Relaxed surfaces of CaP4Be5 (P2/m)

Miller indices refer to the conventional cell with roughly a = 6.4 Å, b = 3.7 Å, c = 12.7 Å, beta = 99.6°. A slab's termination, or an adsorbate's site, needn't be the most stable one. Unless it was free, the lattice is the bulk crystal's, which may come from another functional.

A (001) slab (10 Be, 2 Ca and 8 P atoms), relaxed in r2SCAN:
20
Lattice="3.6569 0 0 0 6.3839 0 0 0 26.2062" pbc="T T F"
Be 0 0.112 7.95
P 0 2.137 8.302
P 1.828 5.408 8.26
Be 0 4.18 8.948
Be 1.828 1.186 9.053
Be 0 2.1 10.559
Be 1.828 5.356 10.564
P 0 4.257 11.148
P 1.828 1.069 11.261
Ca 0 0 13.103
Ca 1.828 3.192 13.103
P 1.828 5.315 14.945
P 0 2.127 15.058
Be 1.828 1.028 15.643
Be 0 4.284 15.647
Be 1.828 5.198 17.153
Be 0 2.204 17.258
P 1.828 0.976 17.946
P 0 4.246 17.905
Be 0 6.272 18.256

A (201) slab (40 Be, 8 Ca and 32 P atoms), relaxed in r2SCAN:
80
Lattice="3.6569 0 0 0 27.1914 0 0 0 25.8435" pbc="T T F"
Be 1.828 7.86 7.92
Be 0 21.488 7.982
P 1.828 22.533 8.124
P 0 8.882 8.182
P 1.828 5.854 8.276
Be 0 15.219 8.287
Be 1.828 1.686 8.357
Ca 1.828 11.051 8.356
Ca 0 24.658 8.395
Be 0 4.754 8.454
P 0 2.682 8.562
P 0 13.206 8.649
P 1.828 16.297 8.576
P 0 19.505 8.601
P 1.828 26.818 8.714
Be 0 6.912 9.278
Be 0 17.504 9.261
Be 1.828 20.498 9.267
Be 1.828 14.19 9.501
Be 0 0.562 9.551
Be 0 9.213 10.424
Be 1.828 22.75 10.43
Be 0 2.907 10.76
Be 1.828 16.531 10.85
Be 0 19.642 10.812
P 1.828 10.217 11.086
P 0 23.768 11.166
P 0 7.159 11.435
Ca 0 12.353 11.406
P 1.828 20.787 11.429
Ca 1.828 25.945 11.426
P 0 17.546 11.475
P 1.828 3.942 11.605
P 1.828 14.496 11.718
P 0 0.929 11.751
Be 0 5.087 12.119
Be 1.828 8.195 12.054
Be 0 21.78 12.178
Be 1.828 1.927 12.51
Be 0 15.483 12.465
Be 1.828 10.431 13.333
Be 0 24.067 13.379
Be 0 7.27 13.725
Be 0 17.77 13.666
Be 1.828 4.162 13.789
P 0 11.429 14.092
P 1.828 25.053 14.126
P 1.828 8.415 14.238
Ca 0 0.004 14.437
P 0 5.199 14.409
Ca 1.828 13.604 14.418
P 1.828 18.762 14.414
P 0 22.003 14.369
P 0 15.781 14.678
P 1.828 2.141 14.757
Be 0 19.908 15.032
Be 1.828 23.018 14.994
Be 0 9.45 15.084
Be 0 3.145 15.419
Be 1.828 16.799 15.414
Be 0 11.796 16.293
Be 1.828 25.359 16.343
Be 0 5.446 16.566
Be 1.828 19.051 16.577
Be 0 22.045 16.582
P 1.828 12.732 17.129
P 0 20.045 17.243
P 0 26.344 17.195
P 0 9.676 17.282
P 1.828 23.252 17.267
Be 0 7.603 17.39
Ca 0 14.891 17.449
Ca 1.828 1.307 17.487
Be 1.828 10.672 17.486
P 1.828 6.504 17.568
Be 0 24.33 17.556
P 0 3.476 17.661
P 1.828 17.016 17.72
Be 1.828 4.498 17.924
Be 0 18.061 17.861

A (11-2) slab (40 Be, 8 Ca and 32 P atoms), relaxed in r2SCAN:
80
Lattice="7.3571 0 0 1.9164 13.6112 0 0 0 25.7254" pbc="T T F"
Be 1.933 10.398 7.98
Be 5.568 10.378 7.953
P 3.757 11.448 8.096
P 7.423 11.377 8.166
Be 5.533 4.147 8.324
P 5.454 8.341 8.267
Ca 5.592 13.575 8.342
Ca 9.261 13.581 8.315
Be 1.837 4.231 8.352
Be 3.631 7.248 8.368
P 3.707 5.168 8.512
P 1.871 8.385 8.48
P 1.821 2.146 8.611
P 5.507 2.087 8.648
P 7.341 5.197 8.608
Be 7.343 9.302 9.161
Be 3.712 9.449 9.215
Be 3.67 3.033 9.47
Be 7.336 3.092 9.488
Be 6.202 6.765 9.471
Be 3.763 11.698 10.375
Be 7.466 11.67 10.423
Be 1.817 8.467 10.697
Be 3.736 5.391 10.761
Be 7.5 5.364 10.835
P 5.608 12.643 11.114
P 1.946 12.72 11.065
Ca 1.863 1.238 11.335
P 7.416 9.657 11.334
Ca 5.535 1.229 11.364
P 3.679 9.634 11.36
P 5.554 6.422 11.494
P 1.973 6.451 11.531
P 3.696 3.363 11.673
P 7.392 3.38 11.702
Be 1.888 10.703 12.014
Be 5.507 10.609 12.051
Be 3.823 7.618 12.183
Be 1.883 4.35 12.448
Be 5.546 4.384 12.377
Be 5.631 12.943 13.348
Be 1.937 12.977 13.278
Be 7.355 9.708 13.542
Be 1.933 6.624 13.711
Be 5.671 6.717 13.674
P 1.869 0.335 14.024
P 5.565 0.352 14.052
P 1.847 10.875 14.194
P 5.623 10.904 14.231
Ca 3.726 2.487 14.361
Ca 7.398 2.477 14.39
P 3.761 7.669 14.391
P 7.498 7.693 14.366
P 5.569 4.683 14.611
P 1.874 4.606 14.66
Be 3.677 11.963 14.891
Be 2.003 8.86 15.028
Be 7.441 11.935 14.965
Be 3.712 5.656 15.303
Be 7.415 5.628 15.35
Be 1.925 0.623 16.237
Be 5.591 0.682 16.255
Be 4.976 10.561 16.255
Be 7.465 7.877 16.51
Be 3.835 8.024 16.565
P 3.754 1.629 17.077
P 7.44 1.57 17.114
P 3.836 12.13 17.117
P 1.949 8.941 17.245
P 7.47 12.159 17.213
Ca 1.916 3.745 17.41
Ca 5.586 3.752 17.384
Be 7.547 10.078 17.358
Be 1.984 13.096 17.374
Be 5.644 13.179 17.401
P 5.724 8.985 17.458
P 3.755 5.95 17.559
P 7.421 5.879 17.63
Be 1.887 6.928 17.746
Be 5.609 6.948 17.772

A (101) slab (20 Be, 4 Ca and 16 P atoms), relaxed in r2SCAN with the first 15 atoms held:
40
Lattice="3.6569 0 0 0 15.1225 0 0 0 24.9494" pbc="T T F"
Ca 1.828 13.336 10.516
P 0 11.135 10.714
Be 1.828 1.537 10.875
Be 0 6.988 11.111
P 1.828 8.214 11.443
Be 1.828 3.964 11.711
P 0 5.09 12.149
Be 0 9.366 12.06
Be 0 11.856 12.8
P 1.828 2.15 13.015
Ca 0 0 13.162
P 1.828 12.973 13.308
Be 0 3.266 13.523
P 0 10.032 14.174
Be 0 5.757 14.263
Ca 0 11.521 7.727
P 1.828 13.679 7.679
P 1.828 9.369 7.928
Be 0 8.328 7.969
Be 0 14.476 8.309
P 0 6.479 8.918
Be 0 2.297 9.449
Be 1.828 7.585 9.366
P 1.828 3.383 9.535
Be 0 4.7 9.97
Be 1.828 10.012 10.153
P 0 0.423 10.279
Be 1.828 11.142 14.591
P 1.828 6.874 14.848
Be 0 8.175 15.3
Be 1.828 13.677 15.417
P 0 3.967 15.672
Be 1.828 5.017 15.753
Ca 1.828 1.818 15.916
P 0 14.812 16.037
Be 0 10.43 16.394
Be 1.828 7.825 16.794
P 1.828 11.808 16.754
Be 0 12.907 16.817
P 0 8.599 17.423
